Relaxed structures: P42/nmc ZrO2(101) on P-3m1 HfS2(0001)

1 cell of ZrO2(101) on 2 of HfS2(0001), with [010] along [11-20]; the film is strained by +0.9% and −0.6% in the plane and +0.3% along its normal. The learned potential PET-MAD placed the film on the substrate, for up to three pairs of terminations. DFT then relaxed up to 6 Å on each side of the interface, with the rest of the substrate held and the rest of the film rigid, and the same atoms of each slab alone.

The slab of P-3m1 HfS2(0001) alone (8 Hf and 16 S atoms), relaxed in r2SCAN+rVV10:
24
Lattice="3.6298 0 0 0 6.287 0 0 0 33.6" pbc="T T F"
S 1.813 1.04 6.553
S 3.628 4.183 6.553
Hf 1.81 3.13 7.988
Hf 3.624 6.273 7.988
S 3.626 2.088 9.423
S 1.812 5.232 9.423
S 1.815 1.048 12.434
S 0 4.191 12.434
Hf 0 0 13.87
Hf 1.815 3.143 13.87
S 0 2.096 15.306
S 1.815 5.239 15.306
S 1.815 1.048 18.319
S 0 4.191 18.319
Hf 0 0 19.755
Hf 1.815 3.143 19.755
S 0 2.096 21.191
S 1.815 5.239 21.191
S 1.815 1.053 24.177
S 0.001 4.197 24.177
Hf 0 0.005 25.614
Hf 1.815 3.149 25.614
S 0 2.103 27.047
S 1.815 5.247 27.047

The strained slab of P42/nmc ZrO2(101) alone (28 O and 14 Zr atoms), relaxed in r2SCAN+rVV10:
42
Lattice="3.6298 0 0 0 6.287 0 0 0 33.6" pbc="T T F"
O 1.984 3.316 7.059
O 3.619 6.133 7.317
Zr 1.837 5.154 7.918
Zr 3.496 2.072 8.02
O 1.754 1.249 8.604
O 0.08 3.959 8.84
O 1.869 5.362 9.989
O 3.583 1.821 10.266
Zr 1.763 0.95 10.859
Zr 3.609 4.099 10.891
O 1.798 3.252 11.472
O 0.024 5.978 11.757
O 1.812 1.123 12.935
O 3.626 3.813 13.247
Zr 1.81 2.984 13.834
Zr 3.628 6.115 13.827
O 1.812 5.292 14.423
O 3.626 1.69 14.728
O 1.812 3.156 15.901
O 3.626 5.847 16.213
Zr 3.628 1.861 16.794
Zr 1.81 5.017 16.8
O 1.812 1.038 17.389
O 3.626 3.723 17.694
O 1.812 5.189 18.867
O 3.626 1.593 19.18
Zr 1.81 0.763 19.767
Zr 3.628 3.894 19.76
O 1.812 3.071 20.355
O 3.626 5.756 20.66
O 1.77 0.91 21.829
O 0.017 3.619 22.128
Zr 1.839 2.777 22.704
Zr 0.065 5.923 22.734
O 1.873 5.065 23.32
O 3.543 1.498 23.619
O 1.696 2.929 24.748
O 0.075 5.605 24.994
Zr 1.978 4.796 25.581
Zr 3.611 1.711 25.684
O 1.828 0.74 26.284
O 3.414 3.543 26.561
